Relaxed crystal structures

K14Cd9Tl21 (P-62m), relaxed in r2SCAN:
{"group": "P-62m", "cell": {"a": 9.995, "c": 17.36}, "sites": [["K", "2c", "1/3", "2/3", 0], ["K", "6i", 0.2518, 0, 0.3225], ["K", "6i", 0.6123, 0, 0.1856], ["Cd", "3g", 0.8353, 0, 0.5], ["Cd", "6k", 0.1721, 0.4732, 0.5], ["Tl", "2e", 0, 0, 0.1517], ["Tl", "3f", 0.7772, 0, 0], ["Tl", "4h", "1/3", "2/3", 0.3368], ["Tl", "6i", 0.293, 0, 0.0936], ["Tl", "6i", 0.602, 0, 0.3916]]}

K3Cd16 (P4/nnc), relaxed in r2SCAN:
{"group": "P4/nnc", "origin": 1, "cell": {"a": 9.172, "c": 11.553}, "sites": [["K", "2a", 0, 0, 0], ["K", "4e", 0, 0, 0.3341], ["Cd", "16k", 0.151, 0.356, 0.0624], ["Cd", "16k", 0.3437, 0.1389, 0.1875]]}

KTl (Cmce), relaxed in r2SCAN:
{"group": "Cmce", "cell": {"a": 15.64, "b": 15.35, "c": 8.013}, "sites": [["K", "8d", 0.1806, 0, 0.5], ["K", "8e", 0.25, 0.2243, 0.25], ["K", "8f", 0, 0.3007, 0.0741], ["Tl", "8f", 0, 0.0365, 0.2201], ["Tl", "16g", 0.1133, 0.1071, 0.9378]]}

KTl4 (I4/mmm), relaxed in r2SCAN:
{"group": "I4/mmm", "cell": {"a": 5.219, "c": 12.765}, "sites": [["K", "2a", 0, 0, 0], ["Tl", "4d", 0, 0.5, 0.25], ["Tl", "4e", 0, 0, 0.3839]]}

KTl2 (Fd-3m), relaxed in r2SCAN:
{"group": "Fd-3m", "origin": 2, "cell": {"a": 9.314}, "sites": [["K", "8b", 0.375, 0.375, 0.375], ["Tl", "16c", 0, 0, 0]]}

K2Cd3Tl (R-3m), relaxed in r2SCAN:
{"group": "R-3m", "cell": {"a": 6.358, "c": 15.591}, "sites": [["K", "6c", 0, 0, 0.3746], ["Cd", "9d", 0.5, 0, 0.5], ["Tl", "3a", 0, 0, 0]]}

KCd2 (Fd-3m), relaxed in PBEsol:
{"group": "Fd-3m", "origin": 2, "cell": {"a": 8.794}, "sites": [["K", "8b", 0.375, 0.375, 0.375], ["Cd", "16c", 0, 0, 0]]}

KTl2 (P63/mmc), relaxed in r2SCAN:
{"group": "P6_3/mmc", "cell": {"a": 6.721, "c": 10.351}, "sites": [["K", "4f", "1/3", "2/3", 0.0615], ["Tl", "2a", 0, 0, 0], ["Tl", "6h", 0.831, 0.662, 0.25]]}

KCdTl (Imma), relaxed in r2SCAN:
{"group": "Imma", "cell": {"a": 6.334, "b": 6.604, "c": 8.981}, "sites": [["Tl", "4a", 0, 0, 0], ["Cd", "4c", 0.25, 0.25, 0.25], ["K", "4e", 0, 0.25, 0.6263]]}

K2Cd3Tl (P4332), relaxed in r2SCAN:
{"group": "P4_332", "cell": {"a": 8.986}, "sites": [["K", "8c", 0.0012, 0.0012, 0.0012], ["Tl", "4b", 0.625, 0.625, 0.625], ["Cd", "12d", 0.125, 0.3775, 0.8725]]}

KTl3 (P63/mmc), relaxed in r2SCAN:
{"group": "P6_3/mmc", "cell": {"a": 7.782, "c": 5.252}, "sites": [["K", "2c", "1/3", "2/3", 0.25], ["Tl", "6h", 0.8552, 0.7104, 0.25]]}
